Relaxed structures: amorphous SiO2/HfO2 with an oxide layer of 75% Zr and 25% Li

Each slab has the added oxide between SiO2 below and HfO2 above. Learned potentials melted, quenched and relaxed it. DFT then relaxed only its middle, for up to 12 steps.

A slab (Hf24Li2O109Si24Zr6), relaxed in r2SCAN:
165
Lattice="10.5 0 0 0 10.5 0 0 0 29" pbc="T T F"
O 7.008 1.477 5.473
O 7.602 4.289 5.506
O 7.91 9.407 5.559
O 3.692 1.853 5.674
O 8.846 6.849 5.732
O 3.615 4.779 5.774
O 2.352 7.379 5.849
O 5.194 10.15 5.877
O 0.074 8.82 6.082
Si 6.789 10.482 6.118
Si 7.038 2.917 6.243
O 2.514 9.981 6.175
Si 9.007 8.393 6.285
Si 3.836 0.393 6.427
Si 3.943 3.288 6.428
Si 7.943 5.652 6.379
Si 2.973 6.073 6.596
Si 1.629 8.667 6.57
O 6.534 6.389 6.691
O 5.534 3.272 6.784
O 1.665 5.462 7.348
O 8.116 2.613 7.409
O 4.109 6.675 7.603
O 2.869 3.189 7.658
O 8.678 5.124 7.743
O 6.96 10.434 7.739
O 8.649 8.45 7.883
O 3.984 0.674 8.033
O 0.127 3.354 7.962
Si 5.672 6.67 8.022
Si 1.584 4.051 8.126
O 1.655 8.47 8.196
Si 9.042 3.619 8.257
O 6.181 8.06 8.718
Si 7.398 9.168 8.659
O 5.913 5.393 8.99
Si 3.94 0.6 9.64
O 1.743 4.054 9.731
O 8.636 3.461 9.79
Si 2.012 8.697 9.784
O 3.294 9.678 9.989
O 7.707 9.703 10.133
O 5.452 0.64 10.248
O 3.155 1.86 10.321
O 0.462 1.717 10.39
O 2.447 7.313 10.523
O 0.764 9.422 10.487
Si 1.715 2.686 10.627
Si 5.77 5.098 10.599
O 6.135 3.483 10.784
Si 7.702 3.004 11.007
Si 6.724 0.125 11.099
O 4.288 5.491 11.087
O 7.822 1.39 11.241
Zr 10.063 0.185 11.399
O 6.819 5.795 11.622
Si 3.335 6.691 11.751
Li 3.964 2.895 11.969
O 1.89 3.204 12.116
O 9.237 9.059 12.198
O 8.332 3.726 12.296
O 9.246 6.238 12.317
O 4.206 7.844 12.496
O 6.394 9.995 12.49
Si 7.975 5.287 12.671
O 2.456 5.972 12.894
Si 9.211 7.712 13.031
O 0.085 0.948 13.137
O 3.964 0.584 13.541
Zr 4.87 9.3 13.742
O 3.868 3.296 13.82
Zr 1.99 4.243 13.874
O 7.855 7.645 13.906
O 0.054 7.702 13.991
O 7.615 5.053 14.244
Si 3.668 1.843 14.532
Si 0.666 1.002 14.657
O 0.105 4.096 14.658
Li 2.976 6.998 14.746
O 7.535 1.893 14.839
O 1.998 1.956 14.774
O 1.155 9.97 14.973
Si 0.198 8.699 15.248
Zr 8.762 3.472 15.305
O 3.852 8.62 15.323
O 6.276 9.293 15.399
O 2.253 5.449 15.547
O 10.024 1.585 15.678
Zr 7.674 6.784 15.71
O 9.249 9.302 15.697
Zr 7.645 0.258 15.851
O 4.494 1.748 15.863
O 9.089 5.424 16.255
O 5.921 6.393 16.424
O 0.585 7.759 16.535
Hf 0.597 5.432 16.625
Hf 4.802 9.067 17.077
O 6.166 0.414 17.341
O 8.498 3.092 17.306
O 0.69 3.572 17.484
O 8.407 7.575 17.503
O 3.462 3.726 17.645
O 5.973 3.691 17.604
O 0.665 0.144 17.724
O 3.591 0.054 17.682
O 8.634 0.201 17.737
O 3.844 7.306 17.738
Hf 4.758 2.011 17.844
Hf 4.752 5.365 17.801
Hf 10.106 1.888 17.977
Hf 9.922 8.993 17.96
O 1.227 5.771 18.506
O 6.206 8.79 18.77
Hf 2.086 3.729 19.087
Hf 7.448 3.666 19.065
Hf 2.188 0.133 19.15
Hf 7.194 0.117 19.183
O 6.136 5.616 19.194
Hf 7.451 7.12 19.228
Hf 2.448 7.279 19.216
O 0.983 8.688 19.178
O 6.232 1.9 19.374
O 1.03 1.972 19.416
O 3.488 1.941 19.533
O 8.79 2.021 19.611
O 3.482 5.42 19.624
O 8.63 5.395 19.59
O 3.449 9.018 19.731
O 8.713 8.953 19.657
O 2.315 0.209 21.282
O 7.565 0.192 21.282
O 2.316 3.703 21.276
O 7.565 3.692 21.276
O 2.315 7.211 21.279
O 7.565 7.195 21.28
O 4.845 0.2 21.475
O 10.095 0.202 21.478
O 4.844 3.7 21.472
O 10.095 3.699 21.478
O 4.844 7.203 21.474
O 10.093 7.204 21.479
Hf 8.98 1.949 21.763
Hf 3.729 1.95 21.761
Hf 8.982 5.449 21.763
Hf 3.733 5.451 21.757
Hf 3.728 8.952 21.764
Hf 8.979 8.951 21.766
Hf 1.065 0.204 22.869
Hf 6.314 0.195 22.866
Hf 1.07 3.702 22.864
Hf 6.317 3.695 22.862
Hf 1.067 7.205 22.866
Hf 6.316 7.195 22.865
O 7.61 1.943 23.234
O 2.363 1.958 23.238
O 7.614 5.439 23.235
O 2.366 5.455 23.23
O 7.609 8.94 23.24
O 2.361 8.956 23.239
O 5.168 1.948 23.289
O 10.42 1.954 23.294
O 5.172 5.448 23.286
O 10.425 5.454 23.289
O 5.167 8.948 23.292
O 10.418 8.957 23.295

A slab (Hf24Li2O109Si24Zr6), relaxed in r2SCAN:
165
Lattice="10.5 0 0 0 10.5 0 0 0 29" pbc="T T F"
O 0.666 5.363 5.382
O 9.705 2.914 5.464
O 4.953 0.424 5.822
O 2.442 7.147 5.751
O 10.183 0.298 5.891
O 7.594 1.298 5.902
O 0.193 8.203 5.988
O 2.316 9.972 5.988
Si 9.18 1.547 6.24
Si 10.303 4.247 6.197
O 4.221 5.457 6.23
Si 0.956 6.766 6.205
O 5.508 2.968 6.357
Si 6.073 1.426 6.504
O 6.653 5.391 6.495
O 4.506 8.368 6.45
Si 0.749 9.684 6.454
Si 3.874 9.891 6.525
O 9.153 5.271 6.656
Si 3.725 6.947 6.687
Si 5.353 4.503 6.875
O 0.578 3.699 7.518
Si 7.882 5.614 7.501
O 9.308 1.839 7.839
O 0.909 6.389 7.804
O 6.154 0.969 8.07
O 0.769 9.697 8.087
O 3.804 10.355 8.089
O 7.91 7.113 8.151
O 3.369 6.848 8.284
O 5.13 4.514 8.496
Si 10.492 2.656 8.614
O 7.689 4.542 8.722
Si 4.909 0.551 9.039
O 1.204 1.643 8.992
Si 2.011 6.292 8.99
Si 1.008 0.074 9.427
Si 6.277 4.669 9.603
O 4.345 1.877 9.723
O 2.279 4.898 9.745
Si 7.69 7.144 9.777
O 9.951 3.445 9.9
O 6.295 6.255 10.103
O 1.68 7.372 10.184
O 7.544 8.668 10.165
O 2.271 9.966 10.239
O 5.466 10.113 10.189
O 10.214 10.478 10.411
O 8.822 6.538 10.749
O 5.878 3.7 10.837
Si 2.439 8.544 11.025
Si 6.789 9.779 11.018
Si 4.673 2.586 11.13
O 7.781 0.554 11.166
Si 2.475 4.591 11.348
O 3.976 8.188 11.355
Si 10.066 3.569 11.517
Si 9.344 0.572 11.639
O 3.269 3.216 11.561
O 0.963 4.324 11.88
O 9.93 2.034 12.038
O 3.428 5.668 12.113
O 8.85 4.408 12.167
O 5.045 1.562 12.31
Si 8.532 6.012 12.295
Zr 5.038 6.875 12.418
O 1.676 8.786 12.45
O 6.289 9.2 12.472
O 6.972 6.263 12.672
O 9.391 10.134 12.964
O 9.544 6.699 13.352
Zr 5.511 0.196 13.632
Si 2.068 9.385 13.899
O 3.552 9.976 14.043
O 7.122 1.226 14.056
O 4.726 7.161 14.369
O 0.492 4.403 14.515
O 0.972 10.436 14.45
Si 9.835 10.497 14.482
O 9.534 1.554 14.844
Zr 0.405 6.282 14.777
O 1.899 8.057 14.885
O 2.31 2.553 15.55
O 5.655 3.237 15.62
Zr 7.438 2.306 15.656
Hf 0.323 2.833 15.696
O 9.186 9.622 15.671
O 5.357 0.466 15.767
Hf 3.543 7.362 15.866
O 8.909 3.705 16.009
O 2.195 5.848 16.01
Li 8.418 7.878 16.05
Hf 4.085 2.113 16.107
O 9.745 6.399 16.343
O 4.168 8.685 17.339
O 7.496 1.071 17.375
O 0.079 1.424 17.357
O 4.147 6.143 17.535
O 0.531 3.995 17.575
O 7.279 6.175 17.598
O 7.436 8.95 17.641
O 3.826 0.894 17.71
O 3.967 3.535 17.686
Hf 8.976 4.967 17.652
O 7.254 3.656 17.794
Hf 2.356 4.91 17.805
O 0.467 9.151 17.771
Zr 5.69 10.265 17.764
Zr 9.296 10.272 17.787
Hf 5.712 4.967 18.163
Li 2.102 10.293 18.262
O 2.027 6.535 18.893
Hf 0.372 2.419 19.15
O 9.35 6.549 19.05
Hf 7.467 2.285 19.247
Hf 7.491 7.605 19.155
Hf 3.965 7.694 19.179
Hf 0.462 7.845 19.224
O 5.723 1.19 19.284
Hf 3.778 2.203 19.319
O 9.174 1.181 19.421
O 2.001 1.296 19.454
O 9.168 3.781 19.54
O 5.688 6.472 19.531
O 2.236 3.81 19.622
O 5.588 9.018 19.562
O 9.134 9.02 19.635
O 5.611 3.727 19.733
O 2.317 8.92 19.694
O 0.423 2.619 21.325
O 3.926 2.616 21.32
O 7.424 2.62 21.32
O 0.431 7.87 21.307
O 3.926 7.868 21.318
O 7.425 7.87 21.311
O 0.431 5.144 21.509
O 3.928 5.144 21.51
O 7.428 5.148 21.508
O 0.429 10.399 21.504
O 3.93 10.395 21.517
O 7.427 10.398 21.511
Hf 2.179 4.029 21.804
Hf 5.678 4.03 21.799
Hf 9.177 4.032 21.805
Hf 2.178 9.281 21.796
Hf 5.679 9.282 21.801
Hf 9.178 9.285 21.79
Hf 0.427 1.364 22.905
Hf 3.929 1.367 22.906
Hf 7.428 1.369 22.904
Hf 0.431 6.621 22.893
Hf 3.93 6.615 22.901
Hf 7.429 6.62 22.896
O 2.174 0.218 23.324
O 5.681 0.219 23.332
O 9.18 0.221 23.321
O 2.178 2.661 23.28
O 5.676 2.661 23.275
O 9.171 2.665 23.282
O 2.181 5.471 23.325
O 5.679 5.469 23.324
O 9.18 5.475 23.323
O 2.173 7.913 23.271
O 5.681 7.91 23.273
O 9.179 7.916 23.261

A slab (Hf24Li2O109Si24Zr6), relaxed in r2SCAN:
165
Lattice="10.5 0 0 0 10.5 0 0 0 29" pbc="T T F"
O 9.567 7.525 5.186
O 6.724 8.22 5.164
O 1.742 6.793 5.642
O 4.538 7.1 5.686
Si 8.147 7.855 5.954
Si 5.357 8.448 6.103
Si 0.199 6.823 6.164
O 7.968 3.675 6.334
O 10.166 5.298 6.414
Si 3.17 6.574 6.414
O 4.016 9.436 6.445
O 6.979 1.038 6.627
O 5.403 3.307 6.614
O 3.407 5.007 6.665
O 8.493 9.266 6.736
O 7.877 6.436 6.798
Si 6.842 2.643 6.962
Si 8.683 5.002 7.02
Si 7.304 10.127 7.447
O 6.141 8.973 7.46
Si 4.506 4.257 7.581
O 0.11 7.643 7.566
O 3.148 7.397 7.819
Si 3.329 9.028 7.893
O 1.824 9.548 8.143
O 5.345 5.358 8.495
O 6.963 2.756 8.572
O 3.683 3.305 8.592
O 8.854 4.557 8.593
Si 0.592 8.653 8.73
O 7.638 0.006 8.974
O 9.391 1.949 9.22
O 4.172 9.455 9.209
O 10.077 9.801 9.213
Si 8.334 3.187 9.345
Si 9.043 0.413 9.646
Si 5.671 5.879 10.035
O 0.249 7.621 10.007
Si 3.808 3.502 10.244
O 7.251 6.201 10.302
O 2.328 4.088 10.543
O 4.862 7.249 10.499
Si 4.352 8.784 10.649
O 4.94 4.587 10.774
O 8.028 3.183 10.945
O 4.11 2.126 11.093
Zr 9.186 6.641 11.077
O 8.652 0.53 11.221
O 2.779 8.901 11.155
O 10.435 5.063 11.304
O 5.283 9.767 11.534
Si 1.347 4.467 11.748
O 1.034 0.527 11.897
Si 8.17 1.904 11.966
O 9.093 8.355 12.27
Si 2.052 9.778 12.27
Li 6.965 9.242 12.366
Zr 4.842 1.066 12.585
O 6.777 1.613 12.697
O 1.281 3.107 12.667
O 2.127 5.514 12.714
Si 0.542 1.72 12.937
O 8.378 5.998 12.903
O 9.449 2.19 12.971
O 1.243 8.757 13.248
O 3.204 10.279 13.321
Zr 9.841 8.858 14.008
O 4.226 2.264 14.125
O 6.115 9.229 14.094
Si 2.387 5.787 14.25
O 0.905 1.101 14.386
Si 7.914 6.138 14.403
O 3.312 7.131 14.372
O 8.84 10.496 14.424
Li 9.112 3.276 14.735
O 6.325 6.086 14.71
O 3.529 4.791 14.961
O 8.248 7.769 14.971
Hf 2.505 9.023 15.022
O 1.064 5.857 15.151
O 8.78 5.119 15.318
Si 4.116 3.255 15.352
Si 6.925 8.801 15.352
O 0.655 8.83 15.785
Si 8.512 0.689 15.872
O 7.905 2.182 15.852
Zr 4.784 6.569 15.87
O 5.492 3.676 16.076
O 2.912 0.063 16.179
O 0.254 3.203 16.207
Zr 1.197 1.43 16.315
O 7.395 10.048 16.376
O 3.042 2.837 16.555
Hf 10.4 5.118 16.635
O 6.192 7.99 16.575
O 3.594 8.139 16.554
O 9.828 0.635 16.799
Zr 7.059 3.351 17.387
O 4.769 5.694 17.745
O 9.939 6.865 17.684
O 8.521 4.654 17.93
O 5.091 0.155 18.002
O 1.672 5.074 17.97
O 1.483 0.135 18.102
Hf 3.336 9.5 18.062
Hf 3.478 4.049 18.245
Hf 0.015 8.791 18.329
Hf 6.633 9.205 18.36
O 7.411 1.816 18.575
O 8.64 9.6 18.583
O 5.328 3.157 18.68
O 1.943 8.091 18.744
O 7.164 7.42 19.149
O 4.816 8.281 19.051
O 10.294 2.183 19.374
O 3.05 2.509 19.442
Hf 8.723 6.086 19.466
Hf 8.802 0.877 19.62
Hf 5.084 1.335 19.592
Hf 1.41 6.311 19.616
Hf 5.352 6.43 19.606
Hf 1.473 1.274 19.755
O 10.23 7.582 19.934
O 3.4 0.017 20.034
O 3.41 5.361 19.995
O 10.393 5.046 20.123
O 6.887 5.139 20.114
O 0.021 10.228 20.141
O 6.714 10.43 20.109
O 1.625 1.04 21.744
O 5.137 1.041 21.741
O 8.63 1.047 21.741
O 1.634 6.289 21.736
O 5.129 6.292 21.738
O 8.629 6.294 21.736
O 1.631 3.76 21.932
O 5.13 3.762 21.928
O 8.63 3.767 21.936
O 1.628 9.012 21.933
O 5.13 9.014 21.938
O 8.629 9.017 21.932
Hf 3.38 4.878 22.219
Hf 6.879 4.881 22.218
Hf 10.381 4.879 22.219
Hf 3.379 10.126 22.224
Hf 6.88 10.132 22.226
Hf 10.379 10.132 22.225
Hf 1.629 2.293 23.327
Hf 5.131 2.295 23.323
Hf 8.63 2.294 23.327
Hf 1.628 7.54 23.322
Hf 5.129 7.541 23.325
Hf 8.628 7.544 23.32
O 3.382 0.998 23.693
O 6.884 1 23.701
O 10.377 0.999 23.702
O 3.38 3.439 23.749
O 6.877 3.443 23.748
O 3.38 6.245 23.694
O 6.878 6.249 23.693
O 10.382 6.248 23.69
O 10.377 8.689 23.749
O 10.381 3.442 23.75
O 3.376 8.688 23.752
O 6.88 8.69 23.751

A slab (Hf24Li2O109Si24Zr6), relaxed in r2SCAN:
165
Lattice="10.5 0 0 0 10.5 0 0 0 29" pbc="T T F"
O 8.241 4.316 5.402
O 5.349 4.508 5.534
O 0.232 5.026 5.521
O 10.277 2.437 5.923
O 2.716 5.594 5.935
O 0.695 7.567 5.991
Si 9.689 3.949 6.107
Si 6.854 4.629 6.216
O 0.072 10.287 6.17
Si 1.188 6.043 6.338
O 8.18 1.117 6.363
O 2.595 9.152 6.35
Si 3.985 4.705 6.46
O 5.634 1.477 6.583
Si 9.772 1.103 6.721
O 3.477 3.138 6.698
O 6.851 6.189 6.726
Si 0.996 9.025 6.658
O 5.046 8.304 7.163
Si 7.044 1.832 7.278
Si 4.295 1.884 7.395
O 6.988 3.467 7.368
Si 3.743 9.258 7.499
O 3.729 0.395 7.713
O 9.613 4.097 7.734
O 4.532 5.652 7.71
Si 5.669 6.847 7.665
O 0.929 5.877 7.949
O 0.747 9.041 8.268
O 9.845 1.242 8.373
O 7.288 1.22 8.774
O 4.702 2.615 8.78
Si 10.188 5.199 8.773
O 3.22 8.6 8.892
O 8.946 6.193 9.057
O 6.398 7.083 9.09
Si 1.759 8.938 9.541
Si 8.684 1.218 9.575
Si 7.668 6.543 9.971
O 2.517 3.304 10.066
O 0.259 4.569 10.121
Si 4.048 2.792 10.228
O 1.87 10.429 10.156
O 8.794 2.615 10.419
O 8.549 10.408 10.538
O 7.346 5.059 10.59
O 4.116 1.318 10.848
O 1.349 7.929 10.767
Si 1.573 4.234 10.979
O 8.079 7.746 10.996
Si 3.01 0.238 11.268
O 4.736 3.814 11.257
Si 8.144 3.811 11.32
O 2.292 5.609 11.402
O 3.814 9.415 11.63
Si 8.148 9.257 11.663
Si 1.753 6.998 12.044
O 7.028 3.078 12.253
O 9.209 4.543 12.264
O 1.217 3.445 12.361
O 2.171 0.924 12.456
O 6.73 9.415 12.471
Si 5.614 3.774 12.611
O 9.497 9.358 12.621
O 5.757 5.302 13.136
O 0.551 6.61 13.149
O 2.862 7.521 13.142
Si 1.366 2.083 13.195
Zr 4.862 8.836 13.213
O 10.365 1.436 13.496
O 4.987 2.914 13.835
Si 10.134 10.248 13.821
Hf 9.427 5.299 14.038
O 1.097 9.819 14.379
O 2.27 2.333 14.541
Si 6.18 6.024 14.545
O 7.794 6.234 14.519
O 4.131 10.124 14.462
Li 5.492 1.187 14.617
O 5.418 7.43 14.599
O 8.818 3.606 14.853
Zr 1.844 6.776 14.886
O 8.998 10.416 14.932
O 2.971 5.234 15.109
Zr 3.887 3.545 15.45
Zr 2.473 0.392 15.552
Hf 9.111 1.798 15.586
O 0.298 5.484 15.604
O 5.763 4.938 15.74
Li 7.091 3.562 15.822
O 7.047 1.639 15.89
O 0.546 1.494 16.142
O 4.166 1.622 16.235
O 1.653 7.999 16.386
O 9.389 2.963 17.548
O 4.055 3.877 17.492
O 1.99 10.47 17.509
Hf 5.958 1.229 17.552
O 7.004 6.729 17.646
O 7.134 10.004 17.578
Zr 0.206 4.937 17.652
O 4.457 6.849 17.749
O 9.744 6.855 17.704
O 4.62 10.053 17.691
O 6.62 3.294 17.795
O 9.906 10.183 17.866
Hf 5.701 5.12 17.978
Hf 0.512 8.473 17.961
O 1.488 3.377 18.111
Zr 5.874 8.435 18.066
Hf 0.551 1.501 18.168
O 1.658 5.985 18.482
Hf 3.214 3.153 19.202
Hf 8.157 3.192 19.224
Hf 8.372 6.712 19.224
Hf 8.396 10.168 19.232
Hf 3.253 10.278 19.167
O 7.212 1.362 19.268
Hf 3.201 6.857 19.271
O 2.028 8.573 19.281
O 4.533 1.598 19.426
O 9.672 4.895 19.515
O 7.131 5.024 19.51
O 2.041 1.419 19.57
O 7.23 8.442 19.576
O 9.693 1.513 19.728
O 4.311 4.997 19.701
O 9.759 8.425 19.727
O 4.537 8.527 19.733
O 3.333 3.241 21.35
O 3.332 6.736 21.35
O 8.582 6.738 21.35
O 3.331 10.234 21.349
O 8.583 3.234 21.35
O 8.581 10.237 21.351
O 0.613 3.235 21.546
O 5.861 3.236 21.548
O 0.611 6.731 21.547
O 5.861 6.737 21.545
O 0.608 10.234 21.546
O 5.862 10.237 21.547
Hf 4.749 1.485 21.831
Hf 9.998 1.486 21.832
Hf 4.747 4.987 21.833
Hf 9.997 4.983 21.833
Hf 4.747 8.487 21.832
Hf 9.996 8.483 21.832
Hf 2.085 3.235 22.936
Hf 7.335 3.235 22.937
Hf 2.084 6.733 22.936
Hf 7.333 6.736 22.935
Hf 2.083 10.233 22.933
Hf 7.335 10.236 22.937
O 3.381 1.487 23.301
O 8.632 1.489 23.308
O 3.381 4.989 23.308
O 8.629 4.986 23.305
O 3.382 8.485 23.307
O 8.632 8.486 23.308
O 0.94 1.485 23.359
O 6.189 1.485 23.362
O 0.938 4.984 23.363
O 6.188 4.987 23.36
O 0.94 8.483 23.357
O 6.19 8.488 23.359

A slab (Hf24Li2O109Si24Zr6), relaxed in r2SCAN:
165
Lattice="10.5 0 0 0 10.5 0 0 0 29" pbc="T T F"
O 6.974 1.133 5.281
O 1.548 0.157 5.505
O 4.211 0.313 5.462
O 9.504 0.503 5.471
O 8.792 3.213 5.471
Si 8.408 1.641 5.87
O 10.424 8.464 5.999
Si 5.689 0.572 6.132
O 9.564 5.928 6.119
Si 2.854 0.858 6.177
Si 0.152 10.073 6.165
O 3.076 2.492 6.252
Si 8.686 4.574 6.416
O 7.142 5.053 6.398
O 6.045 9.573 6.626
Si 9.586 7.378 6.896
O 4.683 4.481 7.015
O 8.088 7.968 6.995
O 5.433 1.809 7.168
Si 4.251 2.934 7.314
O 8.391 1.663 7.504
Si 5.97 5.375 7.461
O 5.741 6.997 7.54
Si 6.633 8.383 7.539
O 2.651 0.529 7.788
O 0.504 2.255 7.843
O 0.215 10.229 7.8
O 9.149 4.119 7.91
Si 9.465 2.589 8.306
Si 1.196 0.878 8.421
O 10.138 7.206 8.43
O 3.826 2.789 8.854
O 6.43 4.784 8.897
O 6.766 9.087 8.981
O 9.273 2.281 9.856
Si 0.234 7.324 9.877
O 1.102 0.955 10.029
O 1.261 8.51 10.249
Si 4.171 2.508 10.382
O 0.738 5.874 10.44
Si 6.375 4.453 10.476
O 4.91 8.088 10.518
Si 6.323 8.858 10.562
O 4.058 0.936 10.663
O 5.686 3.001 10.702
Si 10.265 1.492 10.855
O 9.563 7.711 10.942
O 5.456 5.575 11.11
O 3.11 6.402 11.16
O 7.729 4.428 11.346
O 9.573 0.131 11.402
O 3.166 3.334 11.357
Si 4.601 6.855 11.527
O 6.121 10.183 11.517
O 7.226 7.909 11.552
Si 1.676 6.114 11.729
Si 4.657 0.277 12.029
O 0.206 2.479 12.01
Zr 0.517 9.25 12.015
Si 8.629 7.526 12.26
O 3.55 9.793 12.692
O 1.7 4.874 12.824
O 1.135 7.241 12.785
Si 2.836 3.647 12.897
Li 8.336 10.436 12.922
Si 7.978 4.605 12.973
O 8.744 6.092 13.001
O 4.822 7.126 13.078
O 1.044 0.197 13.227
O 4.737 1.404 13.203
O 9.26 8.703 13.199
Li 5.6 3.041 13.583
O 8.711 3.309 13.551
O 2.186 2.462 13.751
O 4.041 4.264 13.764
O 6.604 4.82 13.835
Zr 10.426 2.128 13.943
Zr 2.877 0.553 14.214
O 9.272 0.575 14.571
Hf 5.001 5.844 14.604
Hf 1.196 6.124 14.676
O 0.283 3.959 14.969
O 3.02 6.694 15.136
O 2.027 9.275 15.108
O 0.111 7.515 15.335
Zr 9.978 9.446 15.546
O 5.519 7.843 15.571
O 4.293 0.086 15.767
O 1.274 1.161 15.771
O 8.141 8.643 15.995
Zr 3.489 8.613 16.079
Si 10.437 4.194 16.523
O 5.045 5.388 16.581
Si 6.699 8.324 16.562
O 1.163 5.3 16.706
O 9.073 5.01 16.75
O 6.099 9.509 17.503
O 10.324 10.088 17.502
O 0.041 2.91 17.574
Hf 4.78 0.658 17.713
Hf 1.34 0.981 17.692
O 2.869 9.975 17.714
O 6.229 1.969 17.805
O 3.187 2.049 17.939
O 6.784 7.199 17.856
O 3.124 7.507 17.922
O 10.137 7.521 18.107
Hf 4.662 5.991 18.365
Zr 8.596 6.127 18.367
Hf 1.346 6.368 18.421
O 2.846 5.081 18.902
O 8.054 4.389 19.196
O 5.182 4.38 19.337
O 10.451 5.209 19.256
Hf 6.631 2.935 19.459
Hf 6.581 8.775 19.54
Hf 10.025 9.056 19.455
O 8.229 9.847 19.477
O 4.802 9.973 19.526
Hf 3.28 3.233 19.557
Hf 9.938 3.316 19.584
Hf 2.991 8.992 19.565
O 1.279 10.135 19.655
O 1.322 2.43 19.893
O 8.277 7.349 20.038
O 4.92 7.376 19.953
O 4.832 2.034 20.097
O 8.428 2.062 20.055
O 1.459 7.555 20.052
O 3.099 3.357 21.677
O 6.61 3.355 21.679
O 10.107 3.357 21.68
O 3.102 8.605 21.671
O 6.611 8.605 21.673
O 10.105 8.605 21.672
O 3.101 0.828 21.871
O 6.607 0.827 21.869
O 10.103 0.829 21.874
O 3.105 6.077 21.872
O 6.603 6.075 21.868
O 10.102 6.076 21.872
Hf 1.352 1.944 22.163
Hf 4.854 1.942 22.155
Hf 8.355 1.946 22.161
Hf 1.353 7.191 22.154
Hf 4.855 7.192 22.156
Hf 8.354 7.193 22.154
Hf 3.102 4.605 23.263
Hf 6.603 4.608 23.262
Hf 10.103 4.606 23.265
Hf 3.102 9.853 23.258
Hf 6.605 9.856 23.258
Hf 10.103 9.853 23.259
O 1.355 3.309 23.639
O 4.85 3.31 23.627
O 8.358 3.311 23.638
O 1.356 8.556 23.628
O 4.855 8.56 23.627
O 8.357 8.559 23.63
O 1.352 0.499 23.689
O 4.854 0.501 23.681
O 8.353 0.503 23.688
O 1.352 5.753 23.686
O 4.855 5.753 23.689
O 8.35 5.754 23.686
